Relaxed point defects in Cd2SnSiP4 (I-4)

Each is one defect in a periodic cell, named by the atoms that it adds and removes. Nearby atoms may have rearranged, and its site needn't be the most stable one. Unless it was free, the lattice is the bulk crystal's, which may come from another functional.

Mn in place of one Si atom (Cd12MnP24Si5Sn6, charge +3, atomic moments summing to 3.2 μB), loosely relaxed in r2SCAN:
48
Lattice="2.905 -8.7151 -5.5242 2.905 8.7151 -5.5242 8.7151 -2.905 5.5242" pbc="T T T"
Cd 5.767 -2.926 -8.299
P 4.228 -4.516 -7.001
P 7.383 -1.317 -7.046
P 4.232 1.305 -7.003
Sn 5.813 -5.815 -5.522
Cd 2.906 -2.918 -5.51
Cd 8.713 -2.922 -5.532
Cd 14.518 -2.897 -5.518
Sn 5.828 -0.017 -5.533
Sn 11.629 -0.002 -5.513
P 12.903 -4.216 -4.059
P 4.531 -1.583 -4.054
P 10.331 -1.601 -4.064
P 4.515 -7.387 -4.044
P 7.117 -4.236 -4.048
P 7.091 1.574 -4.023
P 4.54 4.226 -4.039
Si 5.82 -8.723 -2.767
Cd 2.919 -5.81 -2.751
Cd 8.711 -5.828 -2.757
Si 5.826 -2.909 -2.757
Cd 2.928 -0.024 -2.77
Cd 8.746 -0.016 -2.765
Mn 5.797 2.896 -2.802
Si 11.62 -2.919 -2.731
Si 11.616 2.922 -2.743
P 10.289 -10.006 -1.482
P 7.133 -7.426 -1.472
P 4.482 -4.195 -1.48
P 10.27 -4.205 -1.471
P 1.326 -1.588 -1.473
P 7.152 -1.599 -1.487
P 4.524 1.648 -1.513
P 10.281 1.625 -1.486
P 7.101 4.157 -1.544
Cd 5.821 -5.815 -0.002
Sn 2.896 -2.889 -0.012
Sn 8.724 -2.884 0.021
Cd 5.816 -0.015 0
Cd 11.583 0.001 -0.006
Sn 8.701 2.902 0.005
P 10 -7.12 1.497
P 7.423 -4.478 1.48
P 4.202 -1.321 1.467
P 10.031 -1.327 1.51
P 7.41 1.326 1.478
Cd 5.804 -2.887 2.75
Si 8.716 -0.006 2.76

Mn in place of one Si atom (Cd12MnP24Si5Sn6, charge +1, atomic moments summing to 2.2 μB), relaxed in r2SCAN:
48
Lattice="2.905 -8.7151 -5.5242 2.905 8.7151 -5.5242 8.7151 -2.905 5.5242" pbc="T T T"
Cd 5.809 0.003 -11.041
Cd 5.778 -2.909 -8.29
Cd 5.803 2.91 -8.268
P 4.239 -4.517 -6.998
P 7.398 -1.333 -7.037
P 4.23 1.29 -6.992
Sn 5.829 -0.023 -5.553
Sn 5.797 -5.82 -5.517
Cd 2.906 -2.899 -5.513
Cd 8.715 -2.9 -5.509
P 7.101 -4.243 -4.054
P 12.909 -4.226 -4.05
P 10.346 -1.586 -4.057
P 7.097 1.554 -4.051
P 4.526 4.24 -4.063
P 4.503 -7.383 -4.035
P 4.544 -1.578 -4.046
Si 5.802 -8.709 -2.764
Cd 8.714 -5.812 -2.767
Si 5.823 -2.914 -2.758
Cd 2.921 -0.021 -2.772
Cd 8.743 -0.018 -2.769
Mn 5.798 2.895 -2.793
Si 11.616 -2.915 -2.745
P 10.298 -10.004 -1.471
P 7.144 -7.421 -1.481
P 4.487 -4.205 -1.473
P 10.282 -4.206 -1.472
P 1.321 -1.595 -1.485
P 7.146 -1.596 -1.483
P 4.501 1.631 -1.479
P 10.273 1.627 -1.493
P 7.119 4.174 -1.506
Sn 8.719 -8.708 -0.006
Cd 5.832 -5.814 -0.004
Sn 2.898 -2.895 -0.027
Sn 8.715 -2.901 0.004
Cd 5.816 -0.027 0.02
Cd 11.585 -0.003 -0.011
Sn 8.714 2.915 0.002
P 10.009 -7.141 1.482
P 7.414 -4.476 1.492
P 4.18 -1.332 1.479
P 10.018 -1.329 1.497
P 7.425 1.332 1.471
Si 8.72 -5.811 2.754
Cd 5.815 -2.875 2.757
Si 8.715 -0.001 2.762

Mn in place of one Si atom (Cd12MnP24Si5Sn6, charge -1, atomic moments summing to 3.6 μB), loosely relaxed in r2SCAN:
48
Lattice="2.905 -8.7151 -5.5242 2.905 8.7151 -5.5242 8.7151 -2.905 5.5242" pbc="T T T"
Cd 5.815 -0.006 -11.025
Cd 5.865 -2.977 -8.292
Si 8.714 -0.038 -8.282
Cd 5.776 2.92 -8.227
P 4.244 -4.524 -6.984
P 7.415 -1.352 -7.002
P 4.221 1.277 -6.973
Sn 5.852 -0.024 -5.554
Sn 5.764 -5.869 -5.471
Cd 2.912 -2.889 -5.525
Cd 8.773 -2.938 -5.496
Sn 5.787 5.804 -5.545
P 7.115 1.587 -4.157
P 7.083 -4.241 -4.054
P 4.513 4.198 -4.139
P 4.468 -7.402 -3.962
P 12.96 -4.246 -3.983
P 4.519 -1.554 -4.05
P 10.347 -1.561 -4.019
Cd 8.732 -5.807 -2.808
Si 5.805 -2.898 -2.783
Cd 8.678 0.037 -2.806
Si 11.636 -2.908 -2.749
Cd 2.892 0.002 -2.725
Mn 5.806 2.88 -2.745
Cd 8.737 5.818 -2.713
P 10.32 -9.996 -1.472
P 7.182 -7.447 -1.522
P 4.49 -4.181 -1.486
P 10.279 -4.192 -1.488
P 1.304 -1.61 -1.495
P 7.124 -1.585 -1.495
P 10.251 1.639 -1.512
P 4.373 1.603 -1.43
P 7.218 4.23 -1.444
Cd 5.848 -5.836 -0.057
Sn 8.728 -8.719 -0.003
Sn 8.705 -2.88 -0.018
Cd 5.76 0.013 -0.001
Cd 11.569 0.02 -0.037
Sn 8.74 2.966 0.018
P 7.445 1.331 1.446
P 10.01 -7.131 1.477
P 7.414 -4.466 1.451
P 4.192 -1.357 1.482
P 10.005 -1.326 1.477
Si 8.697 -5.804 2.738
Si 8.724 0.014 2.757

Mn in place of one Si atom (Cd12MnP24Si5Sn6, charge -3, atomic moments summing to 3.8 μB), loosely relaxed in r2SCAN:
48
Lattice="2.905 -8.7151 -5.5242 2.905 8.7151 -5.5242 8.7151 -2.905 5.5242" pbc="T T T"
Cd 5.82 -0.007 -11.031
Cd 5.855 -2.944 -8.332
Si 8.715 -0.065 -8.278
Cd 5.766 2.921 -8.212
P 4.261 -4.516 -7.002
P 7.441 -1.388 -7.01
P 4.236 1.267 -6.939
Cd 8.679 2.856 -5.573
Sn 5.771 -5.905 -5.488
Cd 2.921 -2.905 -5.528
Cd 8.792 -2.942 -5.484
Sn 5.908 -0.043 -5.537
Sn 5.697 5.829 -5.542
P 7.092 -4.24 -4.064
P 7.144 1.522 -4.11
P 4.474 4.251 -4.094
P 12.953 -4.222 -3.975
P 4.528 -1.579 -4.043
P 10.358 -1.56 -3.993
P 4.46 -7.421 -3.929
Cd 8.735 -5.808 -2.815
Si 5.802 -2.927 -2.776
Cd 2.923 0.037 -2.758
Cd 8.684 0.006 -2.83
Si 11.65 -2.892 -2.741
Mn 5.82 2.902 -2.746
Cd 8.735 5.809 -2.705
P 1.286 -1.55 -1.58
P 10.333 -9.991 -1.483
P 7.165 -7.434 -1.528
P 4.462 -4.161 -1.472
P 10.29 -4.189 -1.486
P 7.123 -1.602 -1.495
P 10.242 1.633 -1.536
P 4.407 1.564 -1.413
P 7.244 4.248 -1.415
Sn 8.715 -8.721 -0.014
Sn 8.698 -2.889 -0.009
Cd 5.748 -0.008 0.013
Cd 11.611 0.082 -0.04
Sn 8.757 2.969 0.012
P 7.377 -4.486 1.43
P 10.009 -1.287 1.441
P 7.449 1.325 1.449
P 9.989 -7.119 1.477
P 4.19 -1.374 1.495
Si 8.664 -5.784 2.729
Si 8.736 0.03 2.749

Mn in place of one Si atom (Cd12MnP24Si5Sn6, charge -2, atomic moments summing to 4.3 μB), loosely relaxed in r2SCAN:
48
Lattice="2.905 -8.7151 -5.5242 2.905 8.7151 -5.5242 8.7151 -2.905 5.5242" pbc="T T T"
Cd 5.815 -0.004 -11.029
Cd 5.85 -2.946 -8.328
Si 8.717 -0.045 -8.284
Cd 5.773 2.915 -8.216
P 4.251 -4.523 -6.988
P 7.418 -1.361 -7.015
P 4.233 1.265 -6.95
Cd 8.705 2.854 -5.561
Sn 5.73 5.836 -5.55
Sn 5.779 -5.887 -5.496
Cd 2.918 -2.9 -5.524
Cd 8.772 -2.923 -5.483
Sn 5.888 -0.034 -5.541
P 7.073 -4.244 -4.054
P 4.525 -1.564 -4.053
P 7.153 1.501 -4.121
P 4.471 4.28 -4.144
P 4.473 -7.399 -3.962
P 12.952 -4.235 -3.986
P 10.366 -1.563 -4.009
Cd 8.734 -5.805 -2.813
Si 5.795 -2.912 -2.77
Cd 8.691 -0.006 -2.82
Mn 5.81 2.901 -2.764
Si 11.649 -2.904 -2.746
Cd 2.915 0.029 -2.744
Cd 8.724 5.803 -2.7
P 10.319 -9.991 -1.479
P 7.176 -7.44 -1.523
P 4.463 -4.17 -1.465
P 10.286 -4.192 -1.486
P 1.296 -1.572 -1.544
P 7.127 -1.607 -1.484
P 10.246 1.634 -1.529
P 4.404 1.565 -1.404
P 7.214 4.246 -1.408
Sn 8.724 -8.716 -0.006
Sn 8.705 -2.888 -0.01
Cd 5.764 -0.004 0.02
Cd 11.595 0.061 -0.041
Sn 8.746 2.969 0.003
P 7.399 -4.476 1.438
P 7.455 1.334 1.449
P 10.004 -7.13 1.479
P 4.185 -1.37 1.486
P 10.011 -1.31 1.458
Si 8.681 -5.798 2.734
Si 8.732 0.019 2.753

Mn in place of one Si atom (Cd12MnP24Si5Sn6, atomic moments summing to 3 μB), relaxed in r2SCAN:
48
Lattice="2.905 -8.7151 -5.5242 2.905 8.7151 -5.5242 8.7151 -2.905 5.5242" pbc="T T T"
Cd 5.812 0.009 -11.036
Cd 5.836 -2.921 -8.289
Cd 5.799 2.914 -8.249
P 4.251 -4.508 -7.013
P 7.415 -1.325 -7.012
P 4.231 1.292 -6.975
Sn 5.79 -5.854 -5.543
Cd 8.746 -2.915 -5.513
Sn 5.831 -0.022 -5.535
Cd 8.716 2.886 -5.515
Sn 5.791 5.811 -5.517
P 7.09 -4.253 -4.078
P 4.523 -1.59 -4.059
P 7.086 1.555 -4.054
P 4.521 4.207 -4.071
P 4.497 -7.378 -4.016
P 12.943 -4.226 -4.011
P 10.352 -1.581 -4.035
Si 5.806 -8.709 -2.759
Cd 8.72 -5.811 -2.796
Si 5.804 -2.927 -2.779
Cd 2.854 -0.065 -2.76
Cd 8.712 -0.011 -2.777
Si 11.6 2.889 -2.771
Si 11.633 -2.911 -2.736
Mn 5.82 2.905 -2.694
P 10.329 -9.968 -1.471
P 7.154 -7.413 -1.487
P 4.482 -4.199 -1.461
P 10.283 -4.209 -1.485
P 1.29 -1.629 -1.474
P 7.125 -1.609 -1.498
P 4.388 1.545 -1.525
P 10.259 1.611 -1.493
P 7.236 4.268 -1.497
Sn 8.715 -8.711 -0.004
Cd 11.617 -5.82 -0.004
Sn 8.702 -2.906 -0.02
Cd 5.796 0.008 -0.02
Cd 11.59 0.005 0
Sn 8.746 2.965 -0.006
P 7.439 1.348 1.433
P 10.005 -7.143 1.484
P 7.41 -4.471 1.483
P 4.193 -1.317 1.479
P 9.998 -1.342 1.476
Si 8.727 0.024 2.739
Cd 5.862 -2.833 2.785

Mn in place of one Si atom (Cd12MnP24Si5Sn6, charge +2, atomic moments summing to 1.7 μB), relaxed in r2SCAN:
48
Lattice="2.905 -8.7151 -5.5242 2.905 8.7151 -5.5242 8.7151 -2.905 5.5242" pbc="T T T"
Cd 5.803 -0.004 -11.034
Cd 5.766 -2.914 -8.286
Si 8.708 -0.002 -8.276
Cd 5.804 2.897 -8.276
P 4.232 -4.527 -6.998
P 7.394 -1.342 -7.039
P 4.236 1.289 -6.987
Sn 5.8 -5.83 -5.524
Cd 2.91 -2.916 -5.51
Cd 8.71 -2.909 -5.508
Sn 5.833 -0.036 -5.543
Sn 11.624 -0.001 -5.517
P 7.099 -4.254 -4.051
P 4.52 4.239 -4.061
P 4.51 -7.398 -4.032
P 12.896 -4.222 -4.042
P 4.538 -1.587 -4.039
P 10.344 -1.606 -4.044
P 7.099 1.55 -4.043
Cd 8.707 -5.822 -2.764
Si 5.822 -2.923 -2.76
Cd 2.915 -0.023 -2.777
Cd 8.744 -0.018 -2.765
Mn 5.795 2.896 -2.802
Si 11.609 -2.923 -2.717
P 10.303 -10.005 -1.466
P 7.14 -7.434 -1.467
P 4.485 -4.214 -1.477
P 10.277 -4.225 -1.461
P 1.32 -1.59 -1.482
P 7.14 -1.602 -1.487
P 4.506 1.627 -1.492
P 10.273 1.625 -1.491
P 7.111 4.178 -1.525
Cd 5.838 -5.818 -0.006
Sn 2.892 -2.9 -0.025
Sn 8.712 -2.91 0.002
Cd 5.817 -0.022 0.019
Cd 11.573 -0.006 -0.014
Sn 8.701 2.92 0.001
P 10.005 -7.143 1.497
P 7.414 -4.481 1.499
P 4.18 -1.331 1.477
P 10.011 -1.335 1.494
P 7.42 1.331 1.47
Si 8.719 -5.808 2.768
Cd 5.824 -2.871 2.756
Si 8.712 -0.004 2.759
